Relaxed structures from a DFT study of these cases:
- Cu in place of one Si atom in the top plane of the Si-terminated tetragonal WSi2(112) surface
- Cu in place of one Si atom 0.5 Å below the Si-terminated tetragonal WSi2(112) surface
- Cu in place of one Si atom 2.5 Å below the Si-terminated tetragonal WSi2(112) surface
- Cu in place of one Si atom 4.4 Å below the Si-terminated tetragonal WSi2(112) surface

They can include metastable forms, forms that only their symmetry keeps from distorting, and reference structures, such as a clean host or a free molecule. Many lattices were held, and may come from another functional. Learned potentials proposed many of the starting structures, and made any amorphous part.

A slab (1 Cu, 47 Si and 20 W atoms), relaxed in rev-vdW-DF2 with the first 20 atoms held:
68
Lattice="9.1245 0 0 -4.5622 9.0855 0 0 0 24" pbc="T T F"
Si 2.281 3.577 5.5
Si 6.843 3.577 5.5
Si -2.281 8.12 5.5
Si 2.281 8.12 5.5
Si 0 2.423 6.17
Si 4.562 2.423 6.17
Si 0 6.966 6.17
Si 4.562 6.966 6.17
W 2.281 1.302 6.821
W 6.843 1.302 6.821
W -2.281 5.844 6.821
W 2.281 5.844 6.821
Si 0 0.18 7.473
Si 4.562 0.18 7.473
Si 0 4.723 7.473
Si 4.562 4.723 7.473
Si 2.281 3.569 8.143
Si 6.843 3.569 8.143
Si -2.281 8.111 8.143
Si 2.281 8.111 8.143
W -0.001 2.438 8.816
W 4.563 2.439 8.815
W 0 6.978 8.813
W 4.56 6.978 8.813
Si 2.28 1.302 9.421
Si 6.843 1.3 9.418
Si -2.282 5.839 9.417
Si 2.28 5.841 9.418
Si 0.003 0.156 10.111
Si 4.562 0.155 10.11
Si -0.002 4.697 10.12
Si 4.568 4.697 10.12
W -2.283 8.106 10.748
W 2.278 3.57 10.758
W 6.846 3.567 10.771
W 2.282 8.108 10.759
Si -0.006 2.446 11.481
Si 4.567 2.446 11.479
Si 0 6.985 11.47
Si 4.562 6.981 11.466
Si 2.282 1.294 12.103
Si 6.843 1.291 12.093
Si -2.278 5.83 12.087
Si 2.281 5.835 12.106
W 0.012 0.149 12.716
W 4.552 0.151 12.711
W 4.558 4.699 12.747
W 0.006 4.703 12.754
Si 2.29 3.538 13.332
Si -2.275 8.095 13.333
Si 2.281 8.09 13.347
Si 6.836 3.547 13.413
Si 0.009 6.988 14.249
Si 4.55 6.992 14.244
Si -0.044 2.468 14.32
Si 4.605 2.476 14.356
W 6.848 1.211 14.61
W -2.279 5.87 14.623
W 2.285 1.267 14.662
W 2.286 5.801 14.666
Si -0.017 0.189 15.329
Si 4.557 0.181 15.317
Si -0.099 4.714 15.406
Si 4.631 4.729 15.398
Si 2.177 3.501 15.787
Si -2.379 8.045 15.828
Si 2.231 8.036 15.845
Cu 6.795 3.556 15.931

A slab (1 Cu, 47 Si and 20 W atoms), relaxed in rev-vdW-DF2 with the first 20 atoms held:
68
Lattice="9.1245 0 0 -4.5622 9.0855 0 0 0 24" pbc="T T F"
Si 2.281 3.577 5.5
Si 6.843 3.577 5.5
Si -2.281 8.12 5.5
Si 2.281 8.12 5.5
Si 0 2.423 6.17
Si 4.562 2.423 6.17
Si 0 6.966 6.17
Si 4.562 6.966 6.17
W 2.281 1.302 6.821
W 6.843 1.302 6.821
W -2.281 5.844 6.821
W 2.281 5.844 6.821
Si 0 0.18 7.473
Si 4.562 0.18 7.473
Si 0 4.723 7.473
Si 4.562 4.723 7.473
Si 2.281 3.569 8.143
Si 6.843 3.569 8.143
Si -2.281 8.111 8.143
Si 2.281 8.111 8.143
W -0.003 2.437 8.813
W 4.565 2.441 8.816
W 0.003 6.979 8.804
W 4.559 6.98 8.813
Si 2.279 1.301 9.423
Si 6.844 1.303 9.424
Si -2.286 5.838 9.417
Si 2.284 5.84 9.415
Si 0.003 0.157 10.112
Si 4.563 0.165 10.106
Si -0.001 4.689 10.111
Si 4.567 4.697 10.119
W 2.275 3.565 10.757
W 6.851 3.567 10.788
W -2.281 8.109 10.75
W 2.281 8.116 10.766
Si -0.004 6.975 11.395
Si -0.009 2.432 11.476
Si 4.571 2.457 11.487
Si 4.565 6.982 11.467
Si 2.28 1.29 12.103
Si 6.844 1.295 12.104
Si -2.289 5.823 12.099
Si 2.294 5.836 12.094
W 0.013 0.14 12.731
W 4.553 0.147 12.714
W 0.013 4.707 12.732
W 4.554 4.71 12.727
Si 2.303 3.538 13.337
Si -2.288 8.083 13.359
Si 2.29 8.095 13.38
Si 6.834 3.557 13.51
Si 0.016 6.953 13.927
Si -0.04 2.461 14.327
Si 4.592 2.503 14.336
Si 4.546 6.966 14.252
W 6.835 1.193 14.616
W 2.293 1.258 14.659
W 2.268 5.809 14.665
W -2.27 5.861 14.656
Si -0.004 0.185 15.337
Si 4.561 0.233 15.346
Si -0.085 4.678 15.401
Si 4.64 4.716 15.402
Si 2.169 3.491 15.796
Si 2.178 8.038 15.927
Si -2.262 8.055 15.876
Cu -0.047 6.999 16.219

A slab (1 Cu, 47 Si and 20 W atoms), relaxed in rev-vdW-DF2 with the first 20 atoms held:
68
Lattice="9.1245 0 0 -4.5622 9.0855 0 0 0 24" pbc="T T F"
Si 2.281 3.577 5.5
Si 6.843 3.577 5.5
Si -2.281 8.12 5.5
Si 2.281 8.12 5.5
Si 0 2.423 6.17
Si 4.562 2.423 6.17
Si 0 6.966 6.17
Si 4.562 6.966 6.17
W 2.281 1.302 6.821
W 6.843 1.302 6.821
W -2.281 5.844 6.821
W 2.281 5.844 6.821
Si 0 0.18 7.473
Si 4.562 0.18 7.473
Si 0 4.723 7.473
Si 4.562 4.723 7.473
Si 2.281 3.569 8.143
Si 6.843 3.569 8.143
Si -2.281 8.111 8.143
Si 2.281 8.111 8.143
W -0.001 2.435 8.812
W 4.562 2.435 8.812
W 0 6.979 8.815
W 4.562 6.982 8.811
Si 2.278 1.298 9.417
Si 6.844 1.298 9.417
Si -2.281 5.841 9.418
Si 2.28 5.841 9.418
Si 0.001 0.16 10.137
Si 4.564 0.151 10.111
Si 0.002 4.693 10.115
Si 4.563 4.697 10.112
W 2.287 3.566 10.754
W 6.838 3.566 10.755
W -2.281 8.106 10.76
W 2.282 8.106 10.76
Si 0 2.439 11.477
Si 4.563 2.438 11.459
Si -0.001 6.982 11.475
Si 4.561 6.989 11.454
Si 2.273 1.293 12.092
Si 6.853 1.294 12.091
Si -2.275 5.832 12.102
Si 2.276 5.832 12.101
W 0.002 0.157 12.739
W 4.564 0.161 12.719
W 0.001 4.687 12.73
W 4.563 4.714 12.726
Si 2.274 3.536 13.341
Si 6.858 3.535 13.344
Si -2.234 8.099 13.337
Si 2.237 8.098 13.335
Si 4.56 2.463 14.247
Si 4.564 6.976 14.161
Si -0.002 2.375 14.308
Si 0.003 7.01 14.359
W 2.352 1.268 14.633
W 6.779 1.267 14.629
W -2.277 5.796 14.657
W 2.283 5.796 14.656
Si -0.01 4.705 15.327
Si 4.551 4.73 15.338
Si 4.565 0.163 15.364
Cu 0 0.261 15.581
Si -2.623 8.054 15.741
Si 2.619 8.057 15.741
Si 2.27 3.478 15.822
Si 6.721 3.476 15.823

A slab (1 Cu, 47 Si and 20 W atoms), relaxed in rev-vdW-DF2 with the first 20 atoms held:
68
Lattice="9.1245 0 0 -4.5622 9.0855 0 0 0 24" pbc="T T F"
Si 2.281 3.577 5.5
Si 6.843 3.577 5.5
Si -2.281 8.12 5.5
Si 2.281 8.12 5.5
Si 0 2.423 6.17
Si 4.562 2.423 6.17
Si 0 6.966 6.17
Si 4.562 6.966 6.17
W 2.281 1.302 6.821
W 6.843 1.302 6.821
W -2.281 5.844 6.821
W 2.281 5.844 6.821
Si 0 0.18 7.473
Si 4.562 0.18 7.473
Si 0 4.723 7.473
Si 4.562 4.723 7.473
Si 2.281 3.569 8.143
Si 6.843 3.569 8.143
Si -2.281 8.111 8.143
Si 2.281 8.111 8.143
W 0.005 2.436 8.808
W 4.557 2.436 8.807
W 0 6.981 8.806
W 4.562 6.981 8.807
Si 2.281 1.297 9.422
Si 6.843 1.297 9.424
Si -2.282 5.836 9.425
Si 2.281 5.845 9.421
Si -0.001 0.159 10.118
Si 4.566 0.16 10.119
Si 0 4.698 10.116
Si 4.566 4.698 10.117
W 6.844 3.558 10.716
W 2.282 3.563 10.752
W -2.281 8.098 10.753
W 2.281 8.116 10.758
Si -0.026 2.458 11.484
Si 4.595 2.458 11.486
Si -0.007 6.979 11.457
Si 4.572 6.979 11.458
Si 2.281 1.289 12.086
Si -2.276 5.752 12.14
Si 2.279 5.845 12.091
Si 6.845 1.335 12.161
W 0.008 0.151 12.731
W 4.557 0.155 12.73
W 0.057 4.727 12.726
W 4.508 4.727 12.729
Si 2.294 3.536 13.332
Si -2.276 8.072 13.322
Si 2.281 8.076 13.338
Cu 6.847 3.511 13.356
Si -0.079 2.432 14.203
Si 4.574 2.427 14.209
Si 4.55 6.999 14.24
Si -0.004 7.004 14.252
W 2.282 1.255 14.65
W 6.843 1.155 14.718
W -2.28 5.847 14.681
W 2.281 5.794 14.667
Si 4.518 0.174 15.348
Si -0.085 4.74 15.339
Si -0.007 0.178 15.351
Si 4.507 4.754 15.355
Si 6.515 3.449 15.665
Si 1.931 3.45 15.785
Si -2.414 8.024 15.814
Si 2.154 7.981 15.847

A slab (1 Cu, 47 Si and 20 W atoms), relaxed in rev-vdW-DF2 with the first 20 atoms held:
68
Lattice="9.1245 0 0 -4.5622 9.0855 0 0 0 24" pbc="T T F"
Si 2.281 3.577 5.5
Si 6.843 3.577 5.5
Si -2.281 8.12 5.5
Si 2.281 8.12 5.5
Si 0 2.423 6.17
Si 4.562 2.423 6.17
Si 0 6.966 6.17
Si 4.562 6.966 6.17
W 2.281 1.302 6.821
W 6.843 1.302 6.821
W -2.281 5.844 6.821
W 2.281 5.844 6.821
Si 0 0.18 7.473
Si 4.562 0.18 7.473
Si 0 4.723 7.473
Si 4.562 4.723 7.473
Si 2.281 3.569 8.143
Si 6.843 3.569 8.143
Si -2.281 8.111 8.143
Si 2.281 8.111 8.143
W 4.561 2.44 8.742
W 0.001 2.432 8.793
W -0.001 6.985 8.803
W 4.561 6.973 8.81
Si 2.304 1.312 9.431
Si 6.822 1.312 9.43
Si -2.291 5.836 9.418
Si 2.291 5.836 9.418
Si 0.003 0.158 10.114
Si 0.001 4.706 10.105
Si 4.565 0.222 10.168
Si 4.564 4.609 10.166
W 2.226 3.585 10.743
W 6.898 3.584 10.741
W -2.284 8.105 10.749
W 2.284 8.105 10.749
Si 0.001 6.976 11.441
Si 4.564 6.977 11.448
Si 0.003 2.426 11.463
Cu 4.566 2.406 11.476
Si 2.356 1.307 12.083
Si 6.766 1.306 12.082
Si -2.281 5.835 12.092
Si 2.276 5.833 12.091
W 0.001 0.155 12.738
W -0.002 4.696 12.743
W 4.56 0.084 12.785
W 4.56 4.756 12.782
Si 2.304 3.539 13.309
Si 6.841 3.541 13.302
Si -2.289 8.088 13.332
Si 2.302 8.087 13.328
Si 4.535 2.416 14.081
Si -0.024 2.445 14.213
Si -0.024 6.986 14.218
Si 4.542 6.989 14.22
W 2.273 1.245 14.657
W 6.856 1.24 14.653
W -2.28 5.789 14.662
W 2.279 5.79 14.661
Si -0.044 0.199 15.369
Si 4.515 0.224 15.398
Si -0.056 4.745 15.374
Si 4.501 4.766 15.399
Si 1.995 3.449 15.784
Si 6.468 3.429 15.758
Si -2.548 7.987 15.806
Si 1.999 7.994 15.796
